Relaxed structures from a DFT study of these cases:
- Os (P63/mmc)
- pseudomorphic Os on Hf(0001)

They can include metastable forms and reference structures, such as a clean host or a free molecule. Learned potentials proposed many of the starting structures, and made any amorphous part.

Whole layers (Hf8Os, net moment 0.9 μB), relaxed in r2SCAN+rVV10 with the first 2 atoms held:
9
Lattice="3.1861 0 0 1.5931 2.7592 0 0 0 39.6" pbc="T T F"
Hf 0 0 2
Hf 3.186 1.839 4.513
Hf 0 0 7.077
Hf 3.186 1.839 9.573
Hf 4.778 2.758 12.091
Hf 3.184 1.839 14.623
Hf 4.778 2.758 17.078
Hf 3.185 1.839 19.798
Os 4.778 2.758 21.576

Whole layers (Hf8Os, net moment 1.1 μB), relaxed in r2SCAN+rVV10 with the first 2 atoms held:
9
Lattice="3.1861 0 0 1.5931 2.7592 0 0 0 39.6" pbc="T T F"
Hf 0 0 2
Hf 3.186 1.839 4.513
Hf 0 0 7.077
Hf 3.186 1.839 9.572
Hf 0 0 12.093
Hf 3.186 1.839 14.617
Hf 0 0 17.088
Hf 3.186 1.839 19.79
Os 1.593 0.92 21.584

Whole layers (Hf8Os), relaxed in PBEsol with the first 2 atoms held:
9
Lattice="3.1596 0 0 1.5798 2.7363 0 0 0 39.2705" pbc="T T F"
Hf 0 0 1.983
Hf 3.16 1.824 4.475
Hf 0 0 7.017
Hf 3.16 1.824 9.503
Hf 0 0 12.01
Hf 3.16 1.824 14.514
Hf 0 0 16.979
Hf 3.16 1.824 19.65
Os 1.58 0.912 21.448

Whole layers (Hf8Os), relaxed in rev-vdW-DF2 with the first 2 atoms held:
9
Lattice="3.1784 0 0 1.5892 2.7526 0 0 0 39.5042" pbc="T T F"
Hf 0 0 1.995
Hf 3.178 1.835 4.502
Hf 0 0 7.058
Hf 3.178 1.835 9.559
Hf 0 0 12.081
Hf 3.178 1.835 14.597
Hf 0 0 17.08
Hf 3.178 1.835 19.76
Os 1.589 0.917 21.569

Whole layers (Hf8Os, net moment 0.5 μB), relaxed in RPBE with the first 2 atoms held:
9
Lattice="3.2338 0 0 1.6169 2.8005 0 0 0 40.1928" pbc="T T F"
Hf 0 0 2.03
Hf 3.234 1.867 4.58
Hf 0 0 7.183
Hf 3.234 1.867 9.723
Hf 0 0 12.287
Hf 3.234 1.867 14.856
Hf 1.617 2.8 17.363
Hf 3.234 1.866 20.124
Os 1.617 0.932 21.929

Whole layers (Hf8Os2, net moment 0.9 μB), relaxed in r2SCAN+rVV10 with the first 2 atoms held:
10
Lattice="3.1861 0 0 1.5931 2.7592 0 0 0 39.6" pbc="T T F"
Hf 0 0 2
Hf 3.186 1.839 4.513
Hf 0 0 7.075
Hf 3.186 1.839 9.571
Hf 0 0 12.096
Hf 3.186 1.839 14.594
Hf 0 0 17.13
Hf 3.187 1.84 19.677
Os 1.594 0.92 21.737
Os 3.187 1.84 23.545

Whole layers (Hf8Os2, net moment 2.3 μB), relaxed in r2SCAN+rVV10 with the first 2 atoms held:
10
Lattice="3.1861 0 0 1.5931 2.7592 0 0 0 39.6" pbc="T T F"
Hf 0 0 2
Hf 3.186 1.839 4.513
Hf 0 0 7.077
Hf 3.186 1.839 9.57
Hf 0 0 12.101
Hf 3.186 1.839 14.591
Hf 0 0 17.14
Hf 3.186 1.839 19.657
Os 1.593 0.92 21.819
Os 0 0 23.597

Whole layers (Hf8Os2), relaxed in PBEsol with the first 2 atoms held:
10
Lattice="3.1596 0 0 1.5798 2.7363 0 0 0 39.2705" pbc="T T F"
Hf 0 0 1.983
Hf 3.16 1.824 4.475
Hf 0 0 7.013
Hf 3.16 1.824 9.503
Hf 0 0 12.004
Hf 3.16 1.824 14.492
Hf 0 0 17.009
Hf 3.159 1.824 19.523
Os 1.579 0.912 21.603
Os 3.159 1.824 23.419

Whole layers (Hf8Os2), relaxed in rev-vdW-DF2 with the first 2 atoms held:
10
Lattice="3.1784 0 0 1.5892 2.7526 0 0 0 39.5042" pbc="T T F"
Hf 0 0 1.995
Hf 3.178 1.835 4.502
Hf 0 0 7.055
Hf 3.179 1.835 9.56
Hf 0.001 0 12.078
Hf 3.179 1.835 14.58
Hf 0.001 0 17.114
Hf 3.18 1.835 19.643
Os 1.591 0.918 21.73
Os 3.18 1.836 23.562

Whole layers (Hf8Os2, net moment 0.5 μB), relaxed in RPBE with the first 2 atoms held:
10
Lattice="3.2338 0 0 1.6169 2.8005 0 0 0 40.1928" pbc="T T F"
Hf 0 0 2.03
Hf 3.234 1.867 4.58
Hf 0 0 7.182
Hf 3.234 1.867 9.722
Hf 0 0 12.29
Hf 3.234 1.867 14.832
Hf 0 0 17.409
Hf 3.234 1.867 19.999
Os 1.617 0.933 22.095
Os 3.234 1.867 23.909

Whole layers (Hf8Os3, net moment 3.2 μB), relaxed in r2SCAN+rVV10 with the first 2 atoms held:
11
Lattice="3.1861 0 0 1.5931 2.7592 0 0 0 39.6" pbc="T T F"
Hf 0 0 2
Hf 3.186 1.839 4.513
Hf 0 0 7.076
Hf 3.186 1.839 9.571
Hf 0 0 12.097
Hf 3.186 1.839 14.601
Hf 0 0 17.117
Hf 3.186 1.839 19.687
Os 1.591 0.919 21.65
Os 3.182 1.838 23.639
Os 4.776 2.758 25.336

Whole layers (Hf8Os3, net moment 0.9 μB), relaxed in r2SCAN+rVV10 with the first 2 atoms held:
11
Lattice="3.1861 0 0 1.5931 2.7592 0 0 0 39.6" pbc="T T F"
Hf 0 0 2
Hf 3.186 1.839 4.513
Hf 0 0 7.076
Hf 3.186 1.839 9.571
Hf 0 0 12.097
Hf 3.186 1.839 14.597
Hf 0 0 17.126
Hf 3.186 1.839 19.675
Os 1.593 0.92 21.724
Os 3.186 1.839 23.652
Os 1.593 0.92 25.427

Whole layers (Hf8Os3), relaxed in PBEsol with the first 2 atoms held:
11
Lattice="3.1596 0 0 1.5798 2.7363 0 0 0 39.2705" pbc="T T F"
Hf 0 0 1.983
Hf 3.16 1.824 4.475
Hf 0 0 7.014
Hf 3.16 1.824 9.504
Hf 0 0 12.008
Hf 3.16 1.824 14.494
Hf 0 0 17.015
Hf 3.16 1.824 19.523
Os 1.58 0.913 21.608
Os 3.16 1.825 23.547
Os 1.58 0.912 25.341

Whole layers (Hf8Os3), relaxed in rev-vdW-DF2 with the first 2 atoms held:
11
Lattice="3.1784 0 0 1.5892 2.7526 0 0 0 39.5042" pbc="T T F"
Hf 0 0 1.995
Hf 3.178 1.835 4.502
Hf 0 0 7.056
Hf 3.178 1.835 9.559
Hf 0 0 12.078
Hf 3.178 1.835 14.578
Hf 0 0 17.114
Hf 3.179 1.836 19.636
Os 1.589 0.918 21.724
Os 3.179 1.836 23.679
Os 1.589 0.918 25.482

Whole layers (Hf8Os3, net moment 0.5 μB), relaxed in RPBE with the first 2 atoms held:
11
Lattice="3.2338 0 0 1.6169 2.8005 0 0 0 40.1928" pbc="T T F"
Hf 0 0 2.03
Hf 3.234 1.867 4.58
Hf 0 0 7.182
Hf 3.234 1.867 9.722
Hf 0.001 0 12.291
Hf 3.234 1.867 14.836
Hf 0 0 17.405
Hf 3.234 1.867 20.002
Os 1.617 0.933 22.071
Os 3.234 1.867 24.017
Os 1.617 0.933 25.798

Whole layers (Hf8Os, net moment 1.3 μB), relaxed in r2SCAN+rVV10 with the first 2 atoms held:
9
Lattice="3.1861 0 0 1.5931 2.7592 0 0 0 39.6" pbc="T T F"
Hf 0 0 2
Hf 3.186 1.839 4.513
Hf 0 0 7.076
Hf 3.186 1.839 9.571
Hf 0 0 12.09
Hf 3.186 1.84 14.593
Hf 0 0 17.149
Os 3.186 1.84 19.192
Hf 0 0 21.106

Whole layers (Hf8Os, net moment 1.7 μB), relaxed in r2SCAN+rVV10 with the first 2 atoms held:
9
Lattice="3.1861 0 0 1.5931 2.7592 0 0 0 39.6" pbc="T T F"
Hf 0 0 2
Hf 3.186 1.839 4.513
Hf 0 0 7.073
Hf 3.186 1.839 9.572
Hf 0 0 12.083
Hf 3.186 1.839 14.6
Hf 0 0 17.141
Os 3.186 1.839 19.179
Hf 1.593 0.92 21.123

Whole layers (Hf8Os), relaxed in PBEsol with the first 2 atoms held:
9
Lattice="3.1596 0 0 1.5798 2.7363 0 0 0 39.2705" pbc="T T F"
Hf 0 0 1.983
Hf 3.16 1.824 4.475
Hf 0 0 7.014
Hf 3.16 1.824 9.502
Hf 0 0 12.002
Hf 3.16 1.824 14.49
Hf 0 0 17.035
Os 3.16 1.824 19.102
Hf 0 0 21.005

Whole layers (Hf8Os), relaxed in rev-vdW-DF2 with the first 2 atoms held:
9
Lattice="3.1784 0 0 1.5892 2.7526 0 0 0 39.5042" pbc="T T F"
Hf 0 0 1.995
Hf 3.178 1.835 4.502
Hf 0 0 7.056
Hf 3.178 1.835 9.559
Hf 0 0 12.073
Hf 3.178 1.835 14.579
Hf 1.589 2.752 17.133
Os 3.178 1.835 19.213
Hf 0 0 21.128

Whole layers (Hf8Os, net moment 0.8 μB), relaxed in RPBE with the first 2 atoms held:
9
Lattice="3.2338 0 0 1.6169 2.8005 0 0 0 40.1928" pbc="T T F"
Hf 0 0 2.03
Hf 3.234 1.867 4.58
Hf 0 0 7.184
Hf 3.234 1.867 9.722
Hf 0 0 12.29
Hf 3.234 1.867 14.83
Hf 0.001 0.001 17.437
Os 3.234 1.868 19.515
Hf 0.001 0.001 21.434
